Relaxed structures: F-43m AlSb(110) on R-3m RbSmS2(10-14)

4 cells of AlSb(110) on 3 of RbSmS2(10-14), with [1-10] along [20-2-1]; the film is strained by +3.3% and +0.7% in the plane and −0.9% along its normal. The learned potential PET-MAD placed the film on the substrate, for up to three pairs of terminations. DFT then relaxed up to 6 Å on each side of the interface, with the rest of the substrate held and the rest of the film rigid, and the same atoms of each slab alone.

The interface (44 Al, 18 Rb, 36 S, 44 Sb and 18 Sm atoms), relaxed in r2SCAN+rVV10:
160
Lattice="0 9.0048 0 -12.4148 0 0 0 0 53.76" pbc="T T F"
S -12.413 2.267 6.895
S -8.274 2.267 6.895
S -4.136 2.267 6.895
Rb -10.341 8.538 6.875
Rb -6.202 8.538 6.875
Rb -2.064 8.538 6.875
Sm -10.347 3.978 7.316
Sm -6.208 3.978 7.316
Sm -2.07 3.978 7.316
S -12.413 5.889 7.311
S -8.275 5.889 7.311
S -4.136 5.889 7.311
S -10.345 4.085 9.943
S -6.207 4.085 9.943
S -2.068 4.085 9.943
Rb -8.275 1.409 10.05
Rb -4.137 1.409 10.05
Rb 0.001 1.409 10.05
Sm -8.277 5.984 10.059
Sm -4.139 5.984 10.059
Sm -0.001 5.984 10.059
S -10.346 7.82 10.276
S -6.208 7.82 10.276
S -2.07 7.82 10.276
S -8.277 5.892 12.827
S -4.138 5.892 12.827
S 0 5.892 12.827
Rb -10.346 3.299 13.041
Rb -6.207 3.299 13.041
Rb -2.069 3.299 13.041
Sm -10.346 7.802 13.041
Sm -6.207 7.802 13.041
Sm -2.069 7.802 13.041
S -8.277 0.707 13.254
S -4.138 0.707 13.254
S 0 0.707 13.254
S -10.346 7.793 15.865
S -6.207 7.793 15.865
S -2.069 7.793 15.865
Sm -8.277 0.699 16.078
Sm -4.138 0.699 16.078
Sm 0 0.699 16.078
Rb -8.277 5.201 16.078
Rb -4.138 5.201 16.078
Rb 0 5.201 16.078
S -10.346 2.609 16.292
S -6.207 2.609 16.292
S -2.069 2.609 16.292
S -12.398 0.646 18.887
S -8.308 0.655 18.86
S -4.131 0.653 18.884
Sm -6.212 2.516 19.07
Sm -2.067 2.525 19.132
Sm -10.352 2.586 19.117
Rb -10.325 7.069 19.112
Rb -6.174 7.075 19.057
S -8.29 4.468 19.292
S -4.117 4.458 19.279
Rb -2.134 7.117 19.255
S -0.012 4.529 19.463
S -6.179 2.418 21.809
S -10.327 2.516 21.913
S -2.103 2.48 21.902
Sm -4.252 4.366 21.972
Rb -8.309 8.872 21.963
Sm -8.143 4.364 22.081
S -6.191 6.238 22.11
Rb -12.297 8.908 22.078
Sm 0.001 4.265 22.247
S -2.253 6.215 22.708
Rb -4.312 8.923 22.894
S -10.209 6.142 23.063
Al -2.239 6.225 25.061
Al -9.065 6.251 25.108
Sb -7.463 4.01 25.173
Sb -7.394 8.444 25.15
Sb -0.917 3.902 25.284
Sb -0.954 8.564 25.254
Al -8.596 1.7 25.792
Al -2.258 1.726 25.859
Sb -4.199 6.235 27.085
Sb -4.428 1.737 27.328
Al -5.832 4.079 27.268
Al -5.849 8.396 27.295
Sb -10.504 6.266 27.373
Sb -10.559 1.728 27.514
Al -11.96 4.025 27.516
Al -12.027 8.475 27.507
Al -2.774 6.226 29.43
Al -2.748 1.73 29.498
Sb -7.349 4.005 29.496
Al -8.893 6.235 29.511
Sb -7.35 8.459 29.519
Al -8.838 1.728 29.561
Sb -1.24 3.988 29.56
Sb -1.256 8.472 29.58
Sb -10.498 1.73 31.677
Sb -4.291 1.73 31.677
Al -12.013 3.981 31.676
Al -5.805 3.981 31.676
Sb -10.498 6.232 31.677
Sb -4.291 6.232 31.677
Al -12.013 8.483 31.676
Al -5.805 8.483 31.676
Al -8.909 1.73 33.836
Al -2.702 1.73 33.836
Sb -7.395 3.981 33.837
Sb -1.187 3.981 33.837
Al -8.909 6.232 33.836
Al -2.702 6.232 33.836
Sb -7.395 8.483 33.837
Sb -1.187 8.483 33.837
Sb -10.498 1.73 35.996
Sb -4.291 1.73 35.996
Al -12.013 3.981 35.996
Al -5.805 3.981 35.996
Sb -10.498 6.232 35.996
Sb -4.291 6.232 35.996
Al -12.013 8.483 35.996
Al -5.805 8.483 35.996
Al -8.909 1.73 38.156
Al -2.702 1.73 38.156
Sb -7.395 3.981 38.156
Sb -1.187 3.981 38.156
Al -8.909 6.232 38.156
Al -2.702 6.232 38.156
Sb -7.395 8.483 38.156
Sb -1.187 8.483 38.156
Sb -10.498 1.73 40.316
Sb -4.291 1.73 40.316
Al -12.013 3.981 40.316
Al -5.805 3.981 40.316
Sb -10.498 6.232 40.316
Sb -4.291 6.232 40.316
Al -12.013 8.483 40.316
Al -5.805 8.483 40.316
Al -8.9 1.739 42.465
Al -2.692 1.739 42.465
Sb -7.374 3.991 42.488
Sb -1.167 3.991 42.488
Al -8.9 6.242 42.465
Al -2.692 6.242 42.465
Sb -7.374 8.493 42.488
Sb -1.167 8.493 42.488
Sb -10.536 1.745 44.608
Sb -4.328 1.745 44.608
Sb -10.536 6.247 44.608
Sb -4.328 6.247 44.608
Al -12.046 3.996 44.714
Al -5.839 3.996 44.714
Al -12.046 8.499 44.714
Al -5.839 8.499 44.714
Al -8.457 1.747 46.237
Al -2.249 1.747 46.237
Al -8.457 6.25 46.237
Al -2.249 6.25 46.237
Sb -7.231 3.997 46.999
Sb -1.024 3.997 46.999
Sb -7.231 8.5 46.999
Sb -1.024 8.5 46.999

The strained slab of F-43m AlSb(110) alone (44 Al and 44 Sb atoms), relaxed in r2SCAN+rVV10:
88
Lattice="0 9.0048 0 -12.4148 0 0 0 0 35.84" pbc="T T F"
Sb -7.219 3.956 6.902
Sb -1.012 3.956 6.902
Sb -7.219 8.458 6.902
Sb -1.011 8.458 6.902
Al -8.454 1.705 7.669
Al -2.246 1.705 7.669
Al -8.454 6.207 7.67
Al -2.246 6.207 7.67
Al -12.05 3.954 9.205
Al -5.843 3.954 9.205
Al -12.05 8.457 9.205
Al -5.843 8.457 9.205
Sb -10.532 1.703 9.301
Sb -4.324 1.703 9.301
Sb -10.532 6.205 9.301
Sb -4.324 6.206 9.301
Sb -7.377 3.951 11.426
Sb -1.17 3.951 11.426
Sb -7.377 8.454 11.425
Sb -1.17 8.454 11.426
Al -8.904 1.7 11.455
Al -2.696 1.7 11.455
Al -8.904 6.203 11.455
Al -2.696 6.203 11.455
Sb -10.498 1.695 13.6
Sb -4.291 1.695 13.6
Al -12.013 3.946 13.599
Al -5.806 3.946 13.599
Sb -10.498 6.197 13.6
Sb -4.291 6.197 13.6
Al -12.013 8.448 13.599
Al -5.806 8.448 13.599
Al -8.909 1.694 15.759
Al -2.702 1.694 15.759
Sb -7.395 3.946 15.76
Sb -1.187 3.946 15.76
Al -8.909 6.197 15.759
Al -2.702 6.197 15.759
Sb -7.395 8.448 15.76
Sb -1.187 8.448 15.76
Sb -10.498 1.695 17.92
Sb -4.291 1.695 17.92
Al -12.013 3.946 17.919
Al -5.806 3.946 17.919
Sb -10.498 6.197 17.92
Sb -4.291 6.197 17.92
Al -12.013 8.448 17.919
Al -5.806 8.448 17.919
Al -8.909 1.694 20.079
Al -2.702 1.694 20.079
Sb -7.395 3.946 20.079
Sb -1.187 3.946 20.079
Al -8.909 6.197 20.079
Al -2.702 6.197 20.079
Sb -7.395 8.448 20.079
Sb -1.187 8.448 20.079
Sb -10.498 1.695 22.239
Sb -4.291 1.695 22.239
Al -12.013 3.946 22.239
Al -5.806 3.946 22.239
Sb -10.498 6.197 22.239
Sb -4.291 6.197 22.239
Al -12.013 8.448 22.239
Al -5.806 8.448 22.239
Al -8.9 1.704 24.388
Al -2.692 1.704 24.388
Sb -7.374 3.956 24.412
Sb -1.167 3.956 24.412
Al -8.9 6.207 24.388
Al -2.692 6.207 24.388
Sb -7.374 8.458 24.412
Sb -1.167 8.458 24.412
Sb -10.536 1.71 26.532
Sb -4.328 1.71 26.532
Sb -10.536 6.212 26.532
Sb -4.328 6.212 26.532
Al -12.046 3.961 26.638
Al -5.839 3.961 26.638
Al -12.046 8.464 26.638
Al -5.839 8.464 26.638
Al -8.457 1.712 28.161
Al -2.249 1.712 28.161
Al -8.457 6.215 28.161
Al -2.249 6.215 28.161
Sb -7.231 3.962 28.922
Sb -1.024 3.962 28.922
Sb -7.231 8.465 28.922
Sb -1.024 8.465 28.922
